Relaxed structures: F-43m AlAs(100) on I-4 ZnIn2Te4(100)

10 cells of AlAs(100) on 2 of ZnIn2Te4(100), with [02-1] along [010]; the film is strained by −2.3% and −2.9% in the plane and +2.5% along its normal. The learned potential PET-MAD placed the film on the substrate, for up to three pairs of terminations. DFT then relaxed up to 6 Å on each side of the interface, with the rest of the substrate held and the rest of the film rigid, and the same atoms of each slab alone.

The strained slab of F-43m AlAs(100) alone (70 Al and 70 As atoms), relaxed in r2SCAN+rVV10:
140
Lattice="12.3058 0 0 0 12.3832 0 0 0 34.56" pbc="T T F"
As 11.102 0.619 6.833
As 6.175 3.093 6.832
As 1.242 5.566 6.833
As 8.642 8.048 6.833
As 3.716 10.525 6.833
Al 6.629 1.711 8.624
Al 10.637 1.996 8.626
Al 1.706 4.187 8.624
Al 5.714 4.471 8.625
Al 9.092 6.665 8.624
Al 0.79 6.948 8.626
Al 4.168 9.142 8.625
Al 8.176 9.425 8.626
Al 11.552 11.618 8.625
Al 3.252 11.903 8.626
As 4.942 0.615 10.004
As 8.633 1.851 10.009
As 0.02 3.09 10.005
As 3.71 4.328 10.009
As 7.404 5.568 10.003
As 11.094 6.805 10.011
As 2.481 8.043 10.003
As 6.172 9.281 10.01
As 9.864 10.521 10.005
As 1.249 11.757 10.01
Al 0.657 1.241 11.473
Al 4.307 2.464 11.473
Al 8.041 3.718 11.472
Al 11.691 4.94 11.474
Al 3.118 6.194 11.473
Al 6.769 7.416 11.474
Al 10.502 8.672 11.473
Al 1.846 9.892 11.473
Al 5.579 11.148 11.473
Al 9.23 12.37 11.474
As 11.097 0.612 12.916
As 2.483 1.85 12.939
As 6.175 3.089 12.915
As 9.866 4.327 12.939
As 1.253 5.566 12.915
As 4.944 6.804 12.939
As 8.636 8.042 12.915
As 0.022 9.28 12.939
As 3.714 10.518 12.915
As 7.405 11.757 12.939
Al 6.79 1.231 14.371
Al 10.482 2.47 14.371
Al 1.868 3.708 14.371
Al 5.56 4.946 14.371
Al 9.252 6.184 14.371
Al 0.638 7.423 14.371
Al 4.329 8.661 14.371
Al 8.021 9.899 14.371
Al 11.713 11.138 14.371
Al 3.099 12.376 14.371
As 4.944 0.612 15.827
As 8.636 1.851 15.827
As 0.022 3.089 15.827
As 3.714 4.327 15.827
As 7.405 5.566 15.827
As 11.097 6.804 15.827
As 2.483 8.042 15.827
As 6.175 9.28 15.827
As 9.867 10.519 15.827
As 1.252 11.757 15.827
Al 0.638 1.231 17.276
Al 4.329 2.47 17.276
Al 8.021 3.708 17.276
Al 11.713 4.946 17.276
Al 3.099 6.184 17.276
Al 6.79 7.423 17.276
Al 10.482 8.661 17.276
Al 1.868 9.899 17.276
Al 5.56 11.138 17.276
Al 9.252 12.376 17.276
As 11.097 0.612 18.732
As 2.483 1.851 18.732
As 6.175 3.089 18.732
As 9.867 4.327 18.732
As 1.252 5.566 18.732
As 4.944 6.804 18.732
As 8.636 8.042 18.732
As 0.022 9.28 18.732
As 3.714 10.519 18.732
As 7.405 11.757 18.732
Al 6.79 1.231 20.181
Al 10.482 2.47 20.181
Al 1.868 3.708 20.181
Al 5.56 4.946 20.181
Al 9.252 6.184 20.181
Al 0.638 7.423 20.181
Al 4.329 8.661 20.181
Al 8.021 9.899 20.181
Al 11.713 11.138 20.181
Al 3.099 12.376 20.181
As 4.944 0.612 21.637
As 8.636 1.851 21.637
As 0.022 3.089 21.637
As 3.714 4.327 21.637
As 7.405 5.566 21.637
As 11.097 6.804 21.637
As 2.483 8.042 21.637
As 6.175 9.28 21.637
As 9.867 10.519 21.637
As 1.252 11.757 21.637
Al 9.249 0.014 23.079
Al 0.644 1.212 23.078
Al 4.327 2.49 23.079
Al 8.028 3.688 23.078
Al 11.71 4.967 23.079
Al 3.105 6.165 23.078
Al 6.788 7.444 23.079
Al 10.489 8.642 23.078
Al 1.866 9.92 23.079
Al 5.566 11.118 23.078
As 11.103 0.613 24.547
As 2.485 1.849 24.543
As 6.181 3.089 24.547
As 9.869 4.326 24.543
As 1.258 5.566 24.547
As 4.946 6.803 24.543
As 8.642 8.043 24.547
As 0.024 9.279 24.543
As 3.72 10.519 24.547
As 7.408 11.756 24.543
Al 3.562 0.149 25.912
Al 6.332 1.075 25.908
Al 10.946 2.625 25.912
Al 1.409 3.552 25.908
Al 6.024 5.102 25.912
Al 8.793 6.028 25.908
Al 1.101 7.579 25.912
Al 3.871 8.505 25.908
Al 8.485 10.055 25.912
Al 11.254 10.982 25.908
As 4.944 0.627 27.722
As 0.022 3.104 27.722
As 7.405 5.581 27.722
As 2.483 8.057 27.722
As 9.866 10.534 27.722

The interface (70 Al, 70 As, 32 In, 64 Te and 16 Zn atoms), relaxed in r2SCAN+rVV10:
252
Lattice="12.3058 0 0 0 12.3832 0 0 0 60.48" pbc="T T F"
Te 4.676 10.902 7.688
Te 10.829 10.902 7.688
Te 1.627 7.568 7.754
Te 7.78 7.568 7.754
In 0.036 9.179 9.259
In 6.189 9.179 9.259
Zn 2.68 6.663 9.848
Zn 8.833 6.663 9.848
In 3.502 11.873 9.902
In 9.655 11.873 9.902
Te 1.449 4.566 10.836
Te 7.602 4.566 10.836
Te 4.843 1.67 10.966
Te 10.996 1.67 10.966
Te 4.487 7.923 11.197
Te 10.64 7.923 11.197
Te 1.483 10.669 11.293
Te 7.636 10.669 11.293
Zn 0.001 0.03 12.63
Zn 6.154 0.03 12.63
In 3.058 3.113 12.626
In 9.211 3.113 12.626
In 6.142 6.186 12.629
In 12.295 6.186 12.629
Te 4.524 10.746 13.931
Te 10.677 10.746 13.931
Te 1.766 7.829 14.068
Te 7.919 7.829 14.068
Te 1.31 1.637 14.25
Te 7.463 1.637 14.25
Te 4.705 4.555 14.387
Te 10.859 4.555 14.387
In 3.077 0 15.698
In 9.229 0 15.698
Zn 3.077 6.192 15.698
Zn 9.229 6.192 15.698
In 0 9.287 15.698
In 6.153 9.287 15.698
Te 1.447 4.555 17.008
Te 7.6 4.555 17.008
Te 4.843 1.637 17.145
Te 10.996 1.637 17.145
Te 4.387 7.829 17.327
Te 10.54 7.829 17.327
Te 1.629 10.746 17.464
Te 7.782 10.746 17.464
Zn 0 0 18.774
Zn 6.153 0 18.774
In 3.077 3.096 18.774
In 9.229 3.096 18.774
In 0 6.192 18.774
In 6.153 6.192 18.774
Te 4.524 10.746 20.084
Te 10.677 10.746 20.084
Te 1.766 7.829 20.221
Te 7.919 7.829 20.221
Te 1.31 1.637 20.403
Te 7.463 1.637 20.403
Te 4.705 4.555 20.54
Te 10.859 4.555 20.54
In 3.077 0 21.85
In 9.229 0 21.85
Zn 3.077 6.192 21.85
Zn 9.229 6.192 21.85
In 0 9.287 21.85
In 6.153 9.287 21.85
Te 1.447 4.555 23.161
Te 7.6 4.555 23.161
Te 4.843 1.637 23.298
Te 10.996 1.637 23.298
Te 4.387 7.829 23.48
Te 10.54 7.829 23.48
Te 1.629 10.746 23.617
Te 7.782 10.746 23.617
Zn 0 0 24.927
Zn 6.153 0 24.927
In 3.077 3.096 24.927
In 9.229 3.096 24.927
In 0 6.192 24.927
In 6.153 6.192 24.927
Te 4.524 10.746 26.237
Te 10.677 10.746 26.237
Te 1.766 7.829 26.374
Te 7.919 7.829 26.374
Te 1.31 1.637 26.556
Te 7.463 1.637 26.556
Te 4.705 4.555 26.693
Te 10.859 4.555 26.693
Zn 9.255 6.22 28.008
In 12.222 9.195 28.036
In 6.156 9.266 28.032
In 3.015 12.288 27.984
In 9.204 12.339 27.97
Zn 3.111 6.261 28.108
Te 7.499 4.41 28.8
Te 11.05 1.781 29.016
Te 4.599 1.69 29.447
Te 1.26 5.105 29.637
Te 10.435 7.853 29.709
Te 4.613 7.745 29.849
Te 7.723 10.811 29.812
Te 1.574 10.695 29.855
Zn 0.23 0.393 30.595
In 9.226 3.2 30.63
Zn 6.516 0.573 30.765
In 2.81 3.285 31.01
In 6.427 5.806 30.956
In 12.089 6.584 31.895
Te 8.533 1.079 32.34
Te 0.702 2.139 32.438
Te 8.946 5.389 32.46
Te 4.982 3.989 32.577
Al 8.605 3.181 34.022
Al 1.652 0.941 34.577
Al 4.037 5.422 34.62
Al 11.654 7.809 34.597
As 1.82 4.912 35.239
As 9.4 7.482 35.204
As 1.355 8.811 35.249
As 4.513 9.994 35.226
As 10.604 3.642 35.319
As 6.045 6.444 35.284
As 8.627 11.336 35.258
As 11.932 12.301 35.278
As 3.852 1.453 35.353
As 6.87 2.579 35.553
Al 6.571 10.613 36.143
Al 11.416 1.819 36.747
Al 10.119 5.641 36.7
Al 1.57 6.853 36.75
Al 9.148 9.408 36.735
Al 7.872 0.718 36.807
Al 2.777 3.199 36.761
Al 6.388 4.582 36.849
Al 5.131 8.153 36.751
Al 0.418 10.536 36.764
Al 3.998 11.829 36.774
As 5.923 0.057 38.238
As 0.932 2.544 38.228
As 11.988 6.24 38.202
As 7.129 8.795 38.168
As 9.621 1.34 38.337
As 4.584 3.829 38.293
As 8.314 5.075 38.261
As 3.376 7.494 38.287
As 10.895 9.968 38.298
As 2.196 11.245 38.287
Al 1.562 0.717 39.701
Al 5.26 1.962 39.694
Al 8.951 3.219 39.711
Al 0.338 4.416 39.678
Al 4.016 5.672 39.735
Al 7.725 6.914 39.707
Al 11.434 8.081 39.702
Al 2.799 9.376 39.706
Al 6.508 10.597 39.72
Al 10.204 11.822 39.717
As 12.032 0.086 41.163
As 3.418 1.325 41.163
As 7.11 2.563 41.163
As 10.802 3.801 41.163
As 2.188 5.04 41.163
As 5.879 6.278 41.163
As 9.571 7.516 41.163
As 0.957 8.754 41.163
As 4.649 9.993 41.163
As 8.341 11.231 41.163
Al 7.726 0.705 42.613
Al 11.418 1.944 42.613
Al 2.803 3.182 42.613
Al 6.495 4.42 42.613
Al 10.187 5.659 42.613
Al 1.573 6.897 42.613
Al 5.265 8.135 42.613
Al 8.956 9.373 42.613
Al 0.342 10.612 42.613
Al 4.034 11.85 42.613
As 5.879 0.086 44.069
As 9.571 1.325 44.069
As 0.957 2.563 44.069
As 4.649 3.801 44.069
As 8.341 5.04 44.069
As 12.032 6.278 44.069
As 3.418 7.516 44.069
As 7.11 8.754 44.069
As 10.802 9.993 44.069
As 2.188 11.231 44.069
Al 1.573 0.705 45.518
Al 5.265 1.944 45.518
Al 8.956 3.182 45.518
Al 0.342 4.42 45.518
Al 4.034 5.659 45.518
Al 7.726 6.897 45.518
Al 11.418 8.135 45.518
Al 2.803 9.373 45.518
Al 6.495 10.612 45.518
Al 10.187 11.85 45.518
As 12.032 0.086 46.974
As 3.418 1.325 46.974
As 7.11 2.563 46.974
As 10.802 3.801 46.974
As 2.188 5.04 46.974
As 5.879 6.278 46.974
As 9.571 7.516 46.974
As 0.957 8.754 46.974
As 4.649 9.993 46.974
As 8.341 11.231 46.974
Al 7.726 0.705 48.423
Al 11.418 1.944 48.423
Al 2.803 3.182 48.423
Al 6.495 4.42 48.423
Al 10.187 5.659 48.423
Al 1.573 6.897 48.423
Al 5.265 8.135 48.423
Al 8.956 9.373 48.423
Al 0.342 10.612 48.423
Al 4.034 11.85 48.423
As 5.893 0.092 49.873
As 9.558 1.322 49.875
As 0.97 2.568 49.873
As 4.635 3.798 49.875
As 8.354 5.045 49.873
As 12.019 6.275 49.875
As 3.432 7.521 49.873
As 7.096 8.752 49.875
As 10.815 9.998 49.873
As 2.174 11.228 49.875
Al 1.574 0.707 51.354
Al 5.266 1.944 51.354
Al 8.957 3.184 51.354
Al 0.344 4.421 51.354
Al 4.035 5.661 51.354
Al 7.728 6.898 51.354
Al 11.419 8.137 51.354
Al 2.805 9.374 51.354
Al 6.496 10.614 51.354
Al 10.189 11.851 51.354
Al 7.731 0.706 52.747
Al 2.808 3.182 52.747
Al 10.192 5.659 52.747
Al 5.269 8.136 52.747
Al 0.347 10.612 52.747
As 11.931 0.394 52.866
As 3.524 1.016 52.867
As 7.009 2.871 52.866
As 10.908 3.493 52.867
As 2.087 5.347 52.866
As 5.986 5.97 52.867
As 9.47 7.824 52.866
As 1.063 8.446 52.867
As 4.548 10.3 52.866
As 8.447 10.923 52.867

The strained slab of F-43m AlAs(100) alone (70 Al and 70 As atoms), relaxed in r2SCAN+rVV10:
140
Lattice="12.3058 0 0 0 12.3832 0 0 0 30.72" pbc="T T F"
As 3.719 1.426 6.55
As 11.103 3.903 6.55
As 1.258 8.856 6.549
As 8.641 11.332 6.549
Al 1.561 0.705 6.571
As 6.787 2.458 6.551
Al 8.945 3.182 6.567
As 1.865 4.935 6.551
Al 4.022 5.659 6.57
As 6.18 6.38 6.55
As 9.248 7.412 6.551
Al 11.405 8.135 6.568
As 4.326 9.888 6.551
Al 6.483 10.611 6.568
As 11.709 12.365 6.551
Al 7.714 0.704 8.076
Al 11.405 1.942 8.078
Al 2.792 3.18 8.076
Al 6.483 4.419 8.078
Al 10.175 5.657 8.076
Al 1.56 6.896 8.077
Al 5.253 8.134 8.076
Al 8.944 9.372 8.078
Al 0.33 10.61 8.076
Al 4.022 11.848 8.078
As 5.872 0.073 9.555
As 9.555 1.335 9.556
As 0.95 2.549 9.555
As 4.633 3.812 9.556
As 8.333 5.026 9.555
As 12.016 6.288 9.556
As 3.411 7.503 9.555
As 7.094 8.765 9.556
As 10.794 9.979 9.555
As 2.171 11.241 9.556
Al 1.56 0.704 11.006
Al 5.252 1.942 10.992
Al 8.944 3.18 11.006
Al 0.33 4.418 10.991
Al 4.021 5.657 11.006
Al 7.713 6.895 10.992
Al 11.405 8.133 11.006
Al 2.791 9.372 10.991
Al 6.483 10.61 11.007
Al 10.175 11.848 10.992
As 12.021 0.084 12.452
As 3.406 1.322 12.452
As 7.098 2.56 12.452
As 10.79 3.799 12.452
As 2.176 5.037 12.452
As 5.868 6.275 12.452
As 9.559 7.514 12.452
As 0.945 8.752 12.452
As 4.637 9.99 12.452
As 8.329 11.229 12.452
Al 7.714 0.703 13.901
Al 11.406 1.941 13.901
Al 2.792 3.179 13.901
Al 6.483 4.418 13.901
Al 10.175 5.656 13.901
Al 1.561 6.894 13.901
Al 5.253 8.133 13.901
Al 8.944 9.371 13.901
Al 0.33 10.609 13.901
Al 4.022 11.848 13.901
As 5.868 0.084 15.357
As 9.559 1.322 15.357
As 0.945 2.56 15.357
As 4.637 3.799 15.357
As 8.329 5.037 15.357
As 12.021 6.275 15.357
As 3.406 7.514 15.357
As 7.098 8.752 15.357
As 10.79 9.99 15.357
As 2.176 11.229 15.357
Al 1.561 0.703 16.806
Al 5.253 1.941 16.806
Al 8.944 3.179 16.806
Al 0.33 4.418 16.806
Al 4.022 5.656 16.806
Al 7.714 6.894 16.806
Al 11.406 8.133 16.806
Al 2.792 9.371 16.806
Al 6.483 10.609 16.806
Al 10.175 11.848 16.806
As 12.021 0.084 18.262
As 3.406 1.322 18.262
As 7.098 2.56 18.262
As 10.79 3.799 18.262
As 2.176 5.037 18.262
As 5.868 6.275 18.262
As 9.559 7.514 18.262
As 0.945 8.752 18.262
As 4.637 9.99 18.262
As 8.329 11.229 18.262
Al 7.714 0.703 19.711
Al 11.406 1.941 19.711
Al 2.792 3.179 19.711
Al 6.483 4.418 19.711
Al 10.175 5.656 19.711
Al 1.561 6.894 19.711
Al 5.253 8.133 19.711
Al 8.944 9.371 19.711
Al 0.33 10.609 19.711
Al 4.022 11.848 19.711
As 5.881 0.089 21.162
As 9.546 1.319 21.163
As 0.959 2.566 21.162
As 4.623 3.796 21.163
As 8.342 5.042 21.162
As 12.007 6.272 21.163
As 3.42 7.519 21.162
As 7.085 8.749 21.163
As 10.803 9.996 21.162
As 2.162 11.226 21.163
Al 1.562 0.705 22.643
Al 5.255 1.942 22.642
Al 8.946 3.181 22.643
Al 0.332 4.418 22.642
Al 4.023 5.658 22.643
Al 7.716 6.895 22.642
Al 11.407 8.135 22.643
Al 2.793 9.372 22.642
Al 6.484 10.611 22.643
Al 10.177 11.848 22.642
Al 7.719 0.703 24.035
Al 2.796 3.18 24.035
Al 10.18 5.657 24.035
Al 5.258 8.133 24.035
Al 0.335 10.61 24.035
As 11.92 0.392 24.155
As 3.513 1.014 24.156
As 6.997 2.868 24.155
As 10.896 3.49 24.156
As 2.075 5.345 24.155
As 5.974 5.967 24.156
As 9.458 7.821 24.155
As 1.051 8.444 24.156
As 4.536 10.298 24.155
As 8.435 10.92 24.156
